Relaxed crystal structures

Cu4GeO4 (P4/mmm), relaxed in r2SCAN:
{"group": "P4/mmm", "cell": {"a": 6.223, "c": 3.053}, "sites": [["Cu", "4l", 0.3039, 0, 0], ["Ge", "1c", 0.5, 0.5, 0], ["O", "4j", 0.2918, 0.2918, 0]]}

Cu4GeO4 (P42/n), relaxed in r2SCAN:
{"group": "P4_2/n", "origin": 1, "cell": {"a": 7.225, "c": 4.154}, "sites": [["Ge", "2a", 0, 0, 0], ["O", "8g", 0.2002, 0.0555, 0.2237], ["Cu", "8g", 0.3909, 0.1581, -0.0309]]}

Cu4GeO4 (I41/a), relaxed in r2SCAN:
{"group": "I4_1/a", "origin": 1, "cell": {"a": 11.317, "c": 3.844}, "sites": [["Ge", "4a", 0, 0, 0], ["O", "16f", 0.1048, 0.0818, 0.2395], ["Cu", "16f", 0.0876, 0.2393, 0.3521]]}

Cu4GeO4 (C2/m), relaxed in r2SCAN:
{"group": "C2/m", "cell": {"a": 101.33, "b": 2.861, "c": 5.547, "beta": 92.22}, "sites": [["Cu", "2a", 0, 0, 0], ["Cu", "2c", 0, 0, 0.5], ["Cu", "4i", 0.0273, 0, 0.0166], ["Cu", "4i", 0.0306, 0, 0.5241], ["Cu", "4i", 0.0558, 0, 0.7564], ["Cu", "4i", 0.085, 0, 0.3537], ["Cu", "4i", 0.1378, 0, 0.7292], ["Cu", "4i", 0.1668, 0, 0.3244], ["Cu", "4i", 0.1958, 0, 0.9196], ["Cu", "4i", 0.2487, 0, 0.2967], ["Cu", "4i", 0.2777, 0, 0.8919], ["Cu", "4i", 0.3067, 0, 0.4871], ["Cu", "4i", 0.3596, 0, 0.8642], ["Cu", "4i", 0.3886, 0, 0.4595], ["Cu", "4i", 0.4177, 0, 0.0546], ["Cu", "4i", 0.4856, 0, 0.2548], ["Cu", "4i", 0.4857, 0, 0.7247], ["Ge", "4i", 0.1114, 0, 0.0405], ["Ge", "4i", 0.2223, 0, 0.6081], ["Ge", "4i", 0.3332, 0, 0.1756], ["Ge", "4i", 0.444, 0, 0.7405], ["O", "4i", 0.0451, 0, 0.1476], ["O", "4i", 0.0669, 0, 0.3774], ["O", "4i", 0.1031, 0, 0.3452], ["O", "4i", 0.1196, 0, 0.736], ["O", "4i", 0.156, 0, 0.7082], ["O", "4i", 0.1777, 0, 0.9405], ["O", "4i", 0.214, 0, 0.9127], ["O", "4i", 0.2305, 0, 0.3035], ["O", "4i", 0.2669, 0, 0.2758], ["O", "4i", 0.2886, 0, 0.508], ["O", "4i", 0.3249, 0, 0.4802], ["O", "4i", 0.3414, 0, 0.871], ["O", "4i", 0.3778, 0, 0.8435], ["O", "4i", 0.3995, 0, 0.0753], ["O", "4i", 0.4359, 0, 0.048], ["O", "4i", 0.4529, 0, 0.4431]]}

Cu4GeO4 (C2/m), relaxed in r2SCAN:
{"group": "C2/m", "cell": {"a": 11.604, "b": 2.869, "c": 48.575, "beta": 96.69}, "sites": [["Cu", "2a", 0, 0, 0], ["Cu", "2c", 0, 0, 0.5], ["Cu", "4i", 0.6723, 0, 0.0069], ["Cu", "4i", 0.5304, 0, 0.0408], ["Cu", "4i", 0.2043, 0, 0.0512], ["Cu", "4i", 0.8604, 0, 0.0359], ["Ge", "4i", 0.7448, 0, 0.1086], ["Ge", "4i", 0.6723, 0, 0.2205], ["Ge", "4i", 0.6035, 0, 0.3323], ["Ge", "4i", 0.5344, 0, 0.4441], ["O", "4i", 0.6512, 0, 0.1389], ["O", "4i", 0.8265, 0, 0.0777], ["O", "4i", 0.3315, 0, 0.1265], ["O", "4i", 0.1512, 0, 0.0919], ["Cu", "4i", 0.4915, 0, 0.1314], ["Cu", "4i", 0.988, 0, 0.084], ["Cu", "4i", 0.2076, 0, 0.1646], ["O", "4i", 0.5801, 0, 0.2508], ["O", "4i", 0.7647, 0, 0.1902], ["O", "4i", 0.26, 0, 0.2382], ["O", "4i", 0.0847, 0, 0.2027], ["Cu", "4i", 0.4202, 0, 0.2436], ["Cu", "4i", 0.9246, 0, 0.1975], ["Cu", "4i", 0.1379, 0, 0.2764], ["O", "4i", 0.5114, 0, 0.3626], ["O", "4i", 0.6957, 0, 0.302], ["O", "4i", 0.1912, 0, 0.35], ["O", "4i", 1.0158, 0, 0.3145], ["Cu", "4i", 0.3514, 0, 0.3554], ["Cu", "4i", 0.8556, 0, 0.3092], ["Cu", "4i", 0.0689, 0, 0.3882], ["O", "4i", 0.4423, 0, 0.4744], ["O", "4i", 0.6266, 0, 0.4138], ["O", "4i", 0.1222, 0, 0.4618], ["O", "4i", 0.9467, 0, 0.4264], ["Cu", "4i", 0.2824, 0, 0.4672], ["Cu", "4i", 0.7865, 0, 0.421]]}

Cu4GeO4 (Immm), relaxed in r2SCAN:
{"group": "Immm", "cell": {"a": 8.177, "b": 8.539, "c": 2.949}, "sites": [["Ge", "2a", 0, 0, 0], ["O", "4f", 0.341, 0.5, 0], ["O", "4g", 0, 0.2137, 0], ["Cu", "8n", 0.1727, 0.3487, 0]]}

Cu4GeO4 (Pcca), relaxed in r2SCAN:
{"group": "Pcca", "cell": {"a": 11.247, "b": 6.777, "c": 5.247}, "sites": [["Cu", "8f", 0.115, 0.0152, 0.1189], ["Cu", "8f", 0.2337, 0.2945, 0.3902], ["Ge", "4c", 0, 0.5969, 0.25], ["O", "8f", 0.0871, 0.4119, 0.4411], ["O", "8f", 0.1102, 0.1969, 0.8518]]}
